Relaxed structures: P63/mmc Nd(0001) on Pnma Ru4Si3(001)

7 cells of Nd(0001) on 4 of Ru4Si3(001), with [1-100] along [1-10]; the film is strained by +2.4% and −1.9% in the plane and −0.5% along its normal. The learned potential PET-MAD placed the film on the substrate, for up to three pairs of terminations. DFT then relaxed up to 6 Å on each side of the interface, with the rest of the substrate held and the rest of the film rigid, and the same atoms of each slab alone.

The interface (Nd28Ru64Si48), relaxed in r2SCAN+rVV10:
140
Lattice="4.0071 5.1723 0 -8.0143 10.3445 0 0 0 40.32" pbc="T T F"
Ru 0.999 1.693 6.823
Si -3.003 4.391 6.796
Si 1.004 4.391 6.796
Ru -3.008 6.865 6.823
Ru 1 6.865 6.823
Si -7.01 9.563 6.796
Si -3.003 9.563 6.796
Ru -3.008 12.037 6.823
Si -1.004 5.992 7.781
Si 3.003 5.992 7.781
Si -5.011 11.164 7.781
Si -1.004 11.164 7.781
Ru -1.001 3.535 7.869
Ru -5.008 8.707 7.869
Ru -1.001 8.707 7.869
Ru -5.008 13.879 7.869
Si 1.002 2.562 9.03
Si -3.005 7.734 9.03
Si 1.002 7.734 9.03
Si -3.005 12.906 9.03
Ru -3.006 5.17 9.145
Ru 1.001 5.17 9.145
Ru -7.014 10.343 9.145
Ru -3.006 10.343 9.145
Ru -1.001 1.77 10.085
Ru -5.008 6.943 10.085
Ru -1.001 6.943 10.085
Ru -5.008 12.115 10.085
Si -1 4.485 10.392
Si 3.007 4.485 10.392
Si -5.008 9.657 10.392
Si -1 9.657 10.392
Ru 1.003 3.389 11.288
Ru -3.004 8.561 11.288
Ru 1.003 8.561 11.288
Ru -3.004 13.733 11.288
Ru -3.005 5.968 11.756
Ru 1.002 5.968 11.756
Ru -7.013 11.141 11.756
Ru -3.005 11.141 11.756
Si -1.002 1.945 12.547
Si -5.009 7.117 12.547
Si -1.002 7.117 12.547
Si -5.009 12.289 12.547
Ru -1.002 4.352 12.985
Ru 3.005 4.352 12.985
Ru -5.009 9.524 12.985
Ru -1.002 9.524 12.985
Ru 1.002 2.539 13.966
Si -3.005 5.148 14.022
Si 1.002 5.148 14.022
Ru -3.005 7.711 13.966
Ru 1.002 7.711 13.966
Si -7.013 10.32 14.022
Si -3.005 10.32 14.022
Ru -3.005 12.883 13.966
Si -1.002 3.367 15.216
Si -5.009 8.54 15.216
Si -1.002 8.54 15.216
Si -5.009 13.712 15.216
Ru -1.002 6.068 15.284
Ru 3.005 6.068 15.284
Ru -5.009 11.241 15.284
Ru -1.002 11.241 15.284
Ru -3.005 4.276 16.301
Ru 1.002 4.276 16.301
Ru -7.013 9.448 16.301
Ru -3.005 9.448 16.301
Si 1.002 1.805 16.369
Si -3.005 6.977 16.369
Si 1.002 6.977 16.369
Si -3.005 12.149 16.369
Si -1.028 5.198 17.541
Si 3.004 5.214 17.534
Ru -0.982 2.619 17.596
Ru -4.99 7.796 17.612
Ru -1.038 7.812 17.626
Si -4.982 10.346 17.555
Si -1.004 10.329 17.573
Ru -5.011 12.948 17.595
Ru 0.973 6.051 18.548
Ru -3.03 5.937 18.647
Ru -6.989 11.084 18.648
Ru -2.98 11.188 18.587
Si 0.997 3.136 19.001
Si -2.99 13.579 19.02
Si 0.975 8.405 19.157
Si -2.993 8.255 19.257
Ru 2.913 4.377 19.748
Ru -0.969 4.381 19.792
Ru -4.896 9.549 19.836
Ru -1.07 9.557 19.904
Ru -1.019 1.804 20.261
Ru -5.098 6.987 20.302
Ru -4.919 12.117 20.273
Ru -0.982 6.977 20.35
Si 1.05 5.736 20.88
Si -2.981 5.867 21.14
Si -3.001 10.776 21.102
Si -7.053 11.181 21.27
Ru 1.04 3.288 21.434
Ru -3.077 13.999 21.39
Ru 1.047 8.723 21.616
Ru -3.052 8.414 21.803
Ru -0.587 5.166 22.427
Ru 2.731 5.21 22.436
Si -0.97 2.665 22.489
Si -5.287 7.836 22.508
Ru -5.032 10.389 22.45
Ru -0.969 10.536 22.516
Si -4.932 13.007 22.457
Si -0.917 7.819 22.557
Nd -2.36 5.356 24.272
Nd -7.311 9.668 24.33
Nd 1.255 6.553 24.447
Nd -3.443 11.284 24.393
Nd 1.123 3.008 24.59
Nd -4.448 7.758 25.237
Nd -1.165 9.079 25.199
Nd -1.09 3.103 27.622
Nd -0.494 6.702 27.718
Nd -6.14 11.216 27.708
Nd 2.455 4.629 27.753
Nd -2.802 12.725 27.774
Nd -3.799 5.343 27.916
Nd -3.334 9.163 27.92
Nd 1.147 2.96 30.739
Nd -1.716 5.176 30.739
Nd 1.719 6.654 30.739
Nd -4.578 7.393 30.739
Nd -1.143 8.871 30.739
Nd -7.44 9.61 30.739
Nd -4.005 11.088 30.739
Nd -0.206 1.193 33.56
Nd 0.367 4.887 33.56
Nd -2.495 7.104 33.56
Nd 0.939 8.582 33.56
Nd -5.358 9.32 33.56
Nd -1.923 10.798 33.56
Nd -4.785 13.015 33.56

The strained slab of P63/mmc Nd(0001) alone (Nd28), relaxed in r2SCAN+rVV10:
28
Lattice="4.0071 5.1723 0 -8.0143 10.3445 0 0 0 22.4" pbc="T T F"
Nd 0.228 3.717 6.81
Nd 3.639 5.171 6.846
Nd -2.629 5.93 6.813
Nd 0.779 7.377 6.834
Nd -5.512 8.139 6.805
Nd -4.934 11.829 6.821
Nd -2.056 9.615 6.851
Nd 0.965 1.694 9.647
Nd -1.889 3.905 9.64
Nd -4.751 6.131 9.647
Nd 1.526 5.376 9.674
Nd -1.326 7.592 9.668
Nd -4.187 9.814 9.661
Nd -3.607 13.497 9.652
Nd 0.498 3.716 12.724
Nd 3.933 5.194 12.724
Nd -2.364 5.933 12.724
Nd 1.07 7.411 12.724
Nd -5.226 8.15 12.724
Nd -1.792 9.628 12.724
Nd -4.654 11.844 12.724
Nd -0.854 1.949 15.545
Nd 2.581 3.427 15.545
Nd -0.282 5.644 15.545
Nd -3.144 7.86 15.545
Nd 0.291 9.338 15.545
Nd -6.006 10.077 15.545
Nd -2.571 11.555 15.545

The interface (Nd28Ru64Si48), relaxed in r2SCAN+rVV10:
140
Lattice="4.0071 5.1723 0 -8.0143 10.3445 0 0 0 40.32" pbc="T T F"
Si 1.004 2.55 6.818
Si -3.004 7.722 6.818
Si 1.004 7.722 6.818
Si -3.004 12.894 6.818
Ru -3.001 5.031 6.917
Ru 1.006 5.031 6.917
Ru -7.008 10.203 6.917
Ru -3.001 10.203 6.917
Ru -0.999 1.786 7.738
Ru -5.006 6.959 7.738
Ru -0.999 6.959 7.738
Ru -5.006 12.131 7.738
Si -0.996 4.556 8.192
Si 3.011 4.556 8.192
Si -5.003 9.728 8.192
Si -0.996 9.728 8.192
Ru 1.004 3.359 9.067
Ru -3.003 8.531 9.067
Ru 1.004 8.531 9.067
Ru -3.003 13.703 9.067
Ru -3.004 5.948 9.486
Ru 1.003 5.948 9.486
Ru -7.011 11.12 9.486
Ru -3.004 11.12 9.486
Si -0.999 1.975 10.193
Si -5.006 7.147 10.193
Si -0.999 7.147 10.193
Si -5.006 12.319 10.193
Ru -1.002 4.358 10.696
Ru 3.006 4.358 10.696
Ru -5.009 9.53 10.696
Ru -1.001 9.53 10.696
Ru 1.002 2.539 11.685
Si -3.005 5.148 11.742
Si 1.002 5.148 11.742
Ru -3.005 7.711 11.685
Ru 1.002 7.711 11.685
Si -7.013 10.32 11.742
Si -3.005 10.32 11.742
Ru -3.005 12.883 11.685
Si -1.002 3.367 12.935
Si -5.009 8.54 12.935
Si -1.002 8.54 12.935
Si -5.009 13.712 12.935
Ru -1.002 6.068 13.004
Ru 3.005 6.068 13.004
Ru -5.009 11.241 13.004
Ru -1.002 11.241 13.004
Ru -3.005 4.276 14.02
Ru 1.002 4.276 14.02
Ru -7.013 9.448 14.02
Ru -3.005 9.448 14.02
Si 1.002 1.805 14.089
Si -3.005 6.977 14.089
Si 1.002 6.977 14.089
Si -3.005 12.149 14.089
Ru -1.002 2.633 15.339
Si -1.002 5.197 15.282
Si 3.005 5.197 15.282
Ru -5.009 7.806 15.339
Ru -1.002 7.806 15.339
Si -5.009 10.369 15.282
Si -1.002 10.369 15.282
Ru -5.009 12.978 15.339
Ru -3.005 5.992 16.32
Ru 1.002 5.992 16.32
Ru -7.013 11.165 16.32
Ru -3.005 11.165 16.32
Si 1.002 3.228 16.758
Si -3.005 8.4 16.758
Si 1.002 8.4 16.758
Si -3.005 13.572 16.758
Ru -1.002 4.376 17.549
Ru 3.005 4.376 17.549
Ru -5.009 9.548 17.549
Ru -1.002 9.548 17.549
Ru -0.999 1.796 18.021
Ru -5.001 6.946 18.017
Ru -1.004 6.95 18.007
Ru -5.019 12.127 18.007
Si -7.013 11.007 18.848
Si -3.008 5.868 18.906
Si 0.996 5.898 18.913
Si -2.999 11.033 18.905
Ru 1.001 3.475 19.24
Ru 1.004 8.615 19.215
Ru -2.998 13.738 19.201
Ru -3.014 8.585 19.261
Ru 3.033 5.213 20.18
Si -0.99 7.763 20.237
Ru -1.001 10.34 20.236
Ru -5.034 10.358 20.189
Si -5.005 12.985 20.225
Si -1.003 2.67 20.28
Ru -1.01 5.211 20.252
Si -5.021 7.754 20.272
Ru 1.023 1.763 21.433
Ru 1.054 6.837 21.433
Si -7.001 9.606 21.4
Ru -3.053 11.948 21.419
Si -3.013 4.346 21.547
Ru -3.027 6.817 21.48
Si 1.015 4.399 21.631
Si -3.049 9.506 21.62
Si 3.126 6.038 22.476
Ru -5.13 8.633 22.54
Ru -0.988 8.554 22.527
Si -5.085 11.164 22.52
Si -1.053 11.182 22.522
Ru -4.898 13.862 22.512
Si -0.983 6.037 22.591
Ru -1.036 3.536 22.656
Nd 1.3 2.655 24.448
Nd -3.305 7.558 24.419
Nd -7.073 9.719 24.503
Nd 1.326 6.477 24.575
Nd -3.138 11.38 24.614
Nd -0.338 9.404 24.989
Nd -1.208 4.591 25.447
Nd -4.89 9.205 27.516
Nd 0.173 1.033 27.696
Nd -2.092 6.959 27.821
Nd -4.312 12.856 27.846
Nd 1.256 8.167 27.921
Nd -1.498 10.726 27.885
Nd 0.947 4.523 27.952
Nd -0.323 3.118 30.798
Nd 3.111 4.596 30.798
Nd -3.186 5.335 30.798
Nd 0.249 6.813 30.798
Nd -2.613 9.029 30.798
Nd -5.475 11.246 30.798
Nd -2.041 12.724 30.798
Nd 0.456 1.191 33.619
Nd -2.406 3.408 33.619
Nd 1.029 4.886 33.619
Nd -1.834 7.102 33.619
Nd -4.696 9.319 33.619
Nd -1.261 10.797 33.619
Nd -4.123 13.013 33.619

The interface (Nd28Ru64Si48), relaxed in r2SCAN+rVV10:
140
Lattice="4.0071 5.1723 0 -8.0143 10.3445 0 0 0 40.32" pbc="T T F"
Ru -0.998 2.197 6.882
Ru -5.005 7.369 6.882
Ru -0.998 7.369 6.882
Ru -5.005 12.541 6.882
Si -1.001 4.886 6.966
Si 3.006 4.886 6.966
Si -5.008 10.058 6.966
Si -1.001 10.058 6.966
Ru 1.008 3.312 7.668
Ru -2.999 8.485 7.668
Ru 1.008 8.485 7.668
Ru -2.999 13.657 7.668
Ru -3.005 5.832 8.105
Ru 1.002 5.832 8.105
Ru -7.012 11.005 8.105
Ru -3.005 11.005 8.105
Si -1 1.732 9.159
Si -5.007 6.904 9.159
Si -1 6.904 9.159
Si -5.007 12.076 9.159
Ru -1 4.321 9.389
Ru 3.007 4.321 9.389
Ru -5.007 9.493 9.389
Ru -1 9.493 9.389
Ru 1.002 2.518 10.307
Ru -3.005 7.69 10.307
Ru 1.002 7.69 10.307
Ru -3.005 12.862 10.307
Si -3.004 5.127 10.409
Si 1.003 5.127 10.409
Si -7.011 10.299 10.409
Si -3.004 10.299 10.409
Si -1.002 3.367 11.593
Si -5.009 8.54 11.593
Si -1.002 8.54 11.593
Si -5.009 13.712 11.593
Ru -1.002 6.068 11.662
Ru 3.005 6.068 11.662
Ru -5.009 11.241 11.662
Ru -1.002 11.241 11.662
Si 1.002 1.805 12.746
Ru -3.005 4.276 12.678
Ru 1.002 4.276 12.678
Si -3.005 6.977 12.746
Si 1.002 6.977 12.746
Ru -7.013 9.448 12.678
Ru -3.005 9.448 12.678
Si -3.005 12.149 12.746
Si -1.002 5.197 13.94
Si 3.005 5.197 13.94
Si -5.009 10.369 13.94
Si -1.002 10.369 13.94
Ru -1.002 2.633 13.996
Ru -5.009 7.806 13.996
Ru -1.002 7.806 13.996
Ru -5.009 12.978 13.996
Ru -3.005 5.992 14.978
Ru 1.002 5.992 14.978
Ru -7.013 11.165 14.978
Ru -3.005 11.165 14.978
Si 1.002 3.228 15.415
Si -3.005 8.4 15.415
Si 1.002 8.4 15.415
Si -3.005 13.572 15.415
Ru -1.002 4.376 16.207
Ru 3.005 4.376 16.207
Ru -5.009 9.548 16.207
Ru -1.002 9.548 16.207
Ru -1.002 1.79 16.688
Ru -5.009 6.962 16.688
Ru -1.002 6.962 16.688
Ru -5.009 12.134 16.688
Si -3.001 5.815 17.501
Si 1.007 5.828 17.486
Si -7.018 10.989 17.469
Si -3.003 11.02 17.504
Ru 0.998 3.426 17.894
Ru -3.009 8.608 17.856
Ru 1.012 8.571 17.913
Ru -3.009 13.747 17.887
Ru -0.962 5.209 18.928
Ru 3.02 5.222 18.884
Si -5.005 7.78 18.927
Si -0.995 7.755 18.932
Ru -5.043 10.387 18.898
Ru -1.006 10.371 18.914
Si -5.024 12.976 18.944
Si -1.004 2.614 18.985
Si -2.979 4.381 20.088
Ru -3.002 6.877 20.062
Si -3.007 9.529 20.058
Si -7.018 9.619 20.092
Ru -3.04 12.03 20.13
Ru 0.987 1.777 20.186
Si 1.019 4.399 20.154
Ru 1.063 6.847 20.245
Ru -5.048 8.577 21.2
Ru -0.973 8.564 21.215
Ru -4.96 13.861 21.245
Ru -1.008 3.493 21.323
Si -4.995 11.21 21.267
Si -0.979 6.049 21.423
Si -1.101 11.236 21.371
Si 3.018 6.09 21.593
Ru -3.12 5.248 22.339
Si -2.995 7.712 22.285
Si 1.113 2.614 22.424
Ru -3.067 10.225 22.372
Ru -6.904 10.425 22.444
Si -3.034 12.896 22.381
Si 1.016 7.776 22.484
Ru 1 5.163 22.565
Nd -1.226 9.047 24.318
Nd -5.005 7.537 24.42
Nd -4.623 11.179 24.432
Nd -4.471 14.598 24.405
Nd -1.692 4.929 24.463
Nd 0.465 2.671 25.208
Nd 1.163 6.429 25.186
Nd -2.907 7.169 27.612
Nd -5.857 9.412 27.669
Nd -2.372 10.858 27.661
Nd 0.454 8.679 27.773
Nd -5.201 13.029 27.781
Nd -0.67 1.103 27.887
Nd -0.2 4.852 27.9
Nd 0.627 2.852 30.733
Nd -2.236 5.068 30.733
Nd 1.199 6.546 30.733
Nd -5.098 7.285 30.733
Nd -1.663 8.763 30.733
Nd -4.525 10.979 30.733
Nd -3.953 14.674 30.733
Nd -1.456 3.141 33.554
Nd 1.979 4.619 33.554
Nd -0.883 6.835 33.554
Nd -3.746 9.052 33.554
Nd -0.311 10.53 33.554
Nd -6.608 11.269 33.554
Nd -3.173 12.746 33.554
